Relaxed structures: Pm-3m TbHg(111) on Pmmn Ag3Sn(100)

4 cells of TbHg(111) on 3 of Ag3Sn(100), with [10-1] along [001]; the film is strained by −0.2% and −1.1% in the plane and +0.7% along its normal. The learned potential PET-MAD placed the film on the substrate, for up to three pairs of terminations. DFT then relaxed up to 6 Å on each side of the interface, with the rest of the substrate held and the rest of the film rigid, and the same atoms of each slab alone.

The interface (45 Ag, 24 Hg, 15 Sn and 24 Tb atoms), relaxed in r2SCAN+rVV10:
108
Lattice="5.1652 0 0 0 18.0646 0 0 0 38.4" pbc="T T F"
Sn 0.898 0.003 7.431
Sn 0.898 6.025 7.431
Sn 0.898 12.046 7.431
Ag 3.447 1.488 7.687
Ag 0.903 3.01 7.672
Ag 3.447 4.535 7.688
Ag 3.447 7.51 7.687
Ag 0.903 9.031 7.672
Ag 3.447 10.557 7.688
Ag 3.447 13.531 7.687
Ag 0.903 15.053 7.672
Ag 3.447 16.578 7.688
Ag 4.311 0.001 10.035
Ag 1.71 1.463 10.028
Sn 4.273 3.013 10.047
Ag 1.707 4.561 10.028
Ag 4.311 6.023 10.035
Ag 1.71 7.484 10.028
Sn 4.273 9.035 10.047
Ag 1.707 10.582 10.028
Ag 4.311 12.044 10.035
Ag 1.71 13.506 10.028
Sn 4.273 15.056 10.047
Ag 1.707 16.604 10.028
Sn 0.869 0 12.436
Ag 3.425 1.506 12.436
Ag 0.894 3.011 12.436
Ag 3.425 4.516 12.436
Sn 0.869 6.021 12.436
Ag 3.425 7.528 12.436
Ag 0.894 9.032 12.436
Ag 3.425 10.537 12.436
Sn 0.869 12.043 12.436
Ag 3.425 13.549 12.436
Ag 0.894 15.054 12.436
Ag 3.425 16.559 12.436
Ag 1.521 4.369 14.735
Sn 4.358 14.93 14.696
Ag 1.637 16.615 14.743
Sn 4.084 3.111 14.805
Ag 1.761 7.694 14.785
Ag 4.238 18.056 14.785
Ag 1.756 1.43 14.858
Ag 4.409 6.156 14.912
Ag 4.33 11.965 14.903
Ag 1.807 13.47 14.944
Sn 4.324 9.077 15.159
Ag 1.767 10.665 15.381
Ag 2.394 5.85 16.791
Ag 3.364 16.336 16.848
Ag 5.047 1.665 16.899
Ag 0.867 15.159 17.051
Ag 3.8 13.495 17.299
Ag 1.793 8.671 17.455
Sn 4.964 4.684 17.577
Ag 2.457 0.75 17.67
Ag 4.479 7.513 18.097
Tb 4.207 10.548 18.071
Sn 1.405 12.537 18.212
Ag 2.303 3.432 18.566
Sn 0.016 17.404 18.585
Tb 2.045 6.434 19.57
Tb 2.459 15.513 19.586
Tb 4.859 2.253 19.728
Hg 2.133 9.596 20.223
Hg 4.99 13.983 20.565
Hg 2.309 0.603 20.681
Hg 4.67 5.246 20.741
Tb 4.687 8.359 21.355
Tb 2.376 12.373 21.401
Tb 4.892 17.094 21.703
Tb 2.2 3.568 21.762
Hg 2.175 6.689 22.668
Hg 4.925 11.141 22.693
Hg 2.265 15.567 22.748
Hg 4.828 2.077 22.834
Tb 4.797 5.179 23.728
Tb 2.245 9.583 23.692
Tb 4.858 14.063 23.672
Tb 2.261 0.513 23.751
Hg 2.249 3.554 24.807
Hg 4.831 8.071 24.807
Hg 2.249 12.587 24.807
Hg 4.831 17.103 24.807
Tb 4.831 2.049 25.881
Tb 2.249 6.565 25.881
Tb 4.831 11.081 25.881
Tb 2.249 15.598 25.881
Hg 2.247 0.543 26.924
Hg 4.83 5.059 26.924
Hg 2.247 9.576 26.924
Hg 4.83 14.092 26.924
Tb 2.25 3.544 27.997
Tb 4.832 8.06 27.997
Tb 2.25 12.577 27.997
Tb 4.832 17.093 27.997
Hg 4.835 2.04 29.173
Hg 2.253 6.556 29.173
Hg 4.835 11.072 29.173
Hg 2.253 15.588 29.173
Tb 2.257 0.528 30.124
Tb 4.84 5.045 30.124
Tb 2.257 9.561 30.124
Tb 4.84 14.077 30.124
Hg 2.256 3.526 31.017
Hg 4.839 8.042 31.017
Hg 2.256 12.558 31.017
Hg 4.839 17.074 31.017

The strained slab of Pm-3m TbHg(111) alone (24 Hg and 24 Tb atoms), relaxed in r2SCAN+rVV10:
48
Lattice="5.1652 0 0 0 18.0646 0 0 0 25.6" pbc="T T F"
Tb 4.822 2.104 7.172
Tb 2.24 6.617 7.174
Tb 4.822 11.137 7.171
Tb 2.239 15.649 7.172
Hg 2.24 0.583 7.893
Hg 4.823 5.104 7.928
Hg 2.241 9.616 7.893
Hg 4.823 14.137 7.927
Tb 2.24 3.601 9.141
Tb 4.822 8.129 9.135
Tb 2.239 12.634 9.139
Tb 4.822 17.16 9.134
Hg 4.823 2.098 10.232
Hg 2.24 6.621 10.229
Hg 4.822 11.132 10.23
Hg 2.24 15.653 10.229
Tb 2.241 0.583 11.275
Tb 4.823 5.103 11.267
Tb 2.24 9.616 11.275
Tb 4.823 14.136 11.267
Hg 2.242 3.58 12.338
Hg 4.825 8.096 12.338
Hg 2.242 12.612 12.338
Hg 4.825 17.128 12.338
Tb 4.825 2.074 13.412
Tb 2.242 6.591 13.412
Tb 4.825 11.107 13.412
Tb 2.242 15.623 13.412
Hg 2.241 0.569 14.455
Hg 4.824 5.085 14.455
Hg 2.241 9.601 14.455
Hg 4.824 14.117 14.455
Tb 2.243 3.57 15.528
Tb 4.826 8.086 15.528
Tb 2.243 12.602 15.528
Tb 4.826 17.118 15.528
Hg 4.829 2.065 16.704
Hg 2.246 6.581 16.704
Hg 4.829 11.097 16.704
Hg 2.246 15.614 16.704
Tb 2.251 0.554 17.655
Tb 4.834 5.07 17.655
Tb 2.251 9.586 17.655
Tb 4.834 14.102 17.655
Hg 2.25 3.551 18.548
Hg 4.832 8.067 18.548
Hg 2.25 12.583 18.548
Hg 4.832 17.099 18.548

The interface (45 Ag, 24 Hg, 15 Sn and 24 Tb atoms), relaxed in r2SCAN+rVV10:
108
Lattice="5.1652 0 0 0 18.0646 0 0 0 38.4" pbc="T T F"
Sn 0.898 0.003 7.469
Sn 0.898 6.025 7.469
Sn 0.898 12.046 7.469
Ag 3.447 1.488 7.725
Ag 0.903 3.01 7.71
Ag 3.447 4.535 7.726
Ag 3.447 7.51 7.725
Ag 0.903 9.031 7.71
Ag 3.447 10.557 7.726
Ag 3.447 13.531 7.725
Ag 0.903 15.053 7.71
Ag 3.447 16.578 7.726
Ag 4.311 0.001 10.074
Ag 1.71 1.463 10.066
Sn 4.273 3.013 10.085
Ag 1.707 4.561 10.066
Ag 4.311 6.023 10.074
Ag 1.71 7.484 10.066
Sn 4.273 9.035 10.085
Ag 1.707 10.582 10.066
Ag 4.311 12.044 10.074
Ag 1.71 13.506 10.066
Sn 4.273 15.056 10.085
Ag 1.707 16.604 10.066
Sn 0.869 0 12.475
Ag 3.425 1.506 12.475
Ag 0.894 3.011 12.475
Ag 3.425 4.516 12.475
Sn 0.869 6.021 12.475
Ag 3.425 7.528 12.475
Ag 0.894 9.032 12.475
Ag 3.425 10.537 12.475
Sn 0.869 12.043 12.475
Ag 3.425 13.549 12.475
Ag 0.894 15.054 12.475
Ag 3.425 16.559 12.475
Sn 4.272 3.005 14.839
Sn 4.273 15.056 14.846
Ag 4.257 0.01 14.892
Ag 1.718 1.503 14.868
Ag 1.717 4.532 14.884
Ag 4.258 6.027 14.867
Ag 1.698 7.502 14.899
Sn 4.272 9.038 14.87
Ag 1.725 10.544 14.873
Ag 4.29 12.031 14.925
Ag 1.736 13.531 14.89
Ag 1.715 16.588 14.893
Sn 0.808 0.056 17.309
Ag 3.385 1.48 17.283
Ag 0.923 3 17.329
Ag 3.421 4.503 17.269
Sn 0.864 5.927 17.312
Ag 3.487 7.52 17.28
Ag 0.87 9.086 17.274
Ag 3.433 10.432 17.32
Sn 0.998 12.086 17.325
Ag 3.455 13.674 17.302
Ag 0.868 15.035 17.295
Ag 3.482 16.544 17.276
Hg 4.25 2.998 19.547
Hg 1.702 7.593 19.565
Hg 4.239 12.041 19.555
Hg 1.773 16.534 19.581
Tb 1.68 1.508 20.143
Tb 4.268 5.994 20.108
Tb 4.327 15.045 20.136
Tb 1.687 10.543 20.156
Hg 1.699 4.504 21.35
Hg 4.283 9.006 21.356
Hg 1.714 13.555 21.419
Hg 4.268 18.062 21.365
Tb 4.28 2.996 22.502
Tb 1.69 7.498 22.506
Tb 4.29 12.018 22.508
Tb 1.694 16.553 22.519
Hg 1.71 1.495 23.513
Hg 4.274 6.001 23.518
Hg 1.7 10.515 23.525
Hg 4.272 15.018 23.509
Tb 1.697 4.493 24.6
Tb 4.28 9.009 24.6
Tb 1.697 13.525 24.6
Tb 4.28 18.041 24.6
Hg 4.28 2.988 25.675
Hg 1.697 7.504 25.675
Hg 4.28 12.02 25.675
Hg 1.697 16.536 25.675
Tb 1.702 1.472 26.708
Tb 4.284 5.989 26.708
Tb 1.702 10.505 26.708
Tb 4.284 15.021 26.708
Hg 1.7 4.486 27.858
Hg 4.283 9.002 27.858
Hg 1.7 13.518 27.858
Hg 4.283 18.034 27.858
Tb 4.282 2.965 28.934
Tb 1.7 7.481 28.934
Tb 4.282 11.997 28.934
Tb 1.7 16.513 28.934
Hg 1.7 1.465 30.226
Hg 4.282 5.981 30.226
Hg 1.7 10.497 30.226
Hg 4.282 15.013 30.226
Tb 1.701 4.47 30.941
Tb 4.283 8.986 30.941
Tb 1.701 13.502 30.941
Tb 4.283 18.018 30.941

The strained slab of Pm-3m TbHg(111) alone (24 Hg and 24 Tb atoms), relaxed in r2SCAN+rVV10:
48
Lattice="5.1652 0 0 0 18.0646 0 0 0 25.6" pbc="T T F"
Hg 4.283 3.018 7.099
Hg 1.704 7.535 7.1
Hg 4.281 12.05 7.099
Hg 1.704 16.566 7.1
Tb 1.7 1.5 7.943
Tb 4.287 6.016 7.944
Tb 1.699 10.533 7.944
Tb 4.287 15.047 7.944
Hg 1.703 4.506 8.909
Hg 4.282 9.022 8.908
Hg 1.703 13.539 8.912
Hg 4.283 18.054 8.907
Tb 4.287 2.998 10.073
Tb 1.702 7.515 10.074
Tb 4.287 12.03 10.074
Tb 1.702 16.549 10.074
Hg 1.705 1.486 11.142
Hg 4.286 6.001 11.142
Hg 1.706 10.517 11.143
Hg 4.286 15.034 11.142
Tb 1.706 4.495 12.2
Tb 4.288 9.011 12.2
Tb 1.706 13.527 12.2
Tb 4.288 18.043 12.2
Hg 4.288 2.989 13.274
Hg 1.706 7.505 13.274
Hg 4.288 12.022 13.274
Hg 1.706 16.538 13.274
Tb 1.71 1.474 14.308
Tb 4.293 5.99 14.308
Tb 1.71 10.507 14.308
Tb 4.293 15.023 14.308
Hg 1.708 4.487 15.457
Hg 4.291 9.003 15.457
Hg 1.708 13.52 15.457
Hg 4.291 18.036 15.457
Tb 4.29 2.966 16.533
Tb 1.708 7.482 16.533
Tb 4.29 11.999 16.533
Tb 1.708 16.515 16.533
Hg 1.708 1.466 17.826
Hg 4.291 5.983 17.826
Hg 1.708 10.499 17.826
Hg 4.291 15.015 17.826
Tb 1.709 4.472 18.54
Tb 4.291 8.988 18.54
Tb 1.709 13.504 18.54
Tb 4.291 18.02 18.54
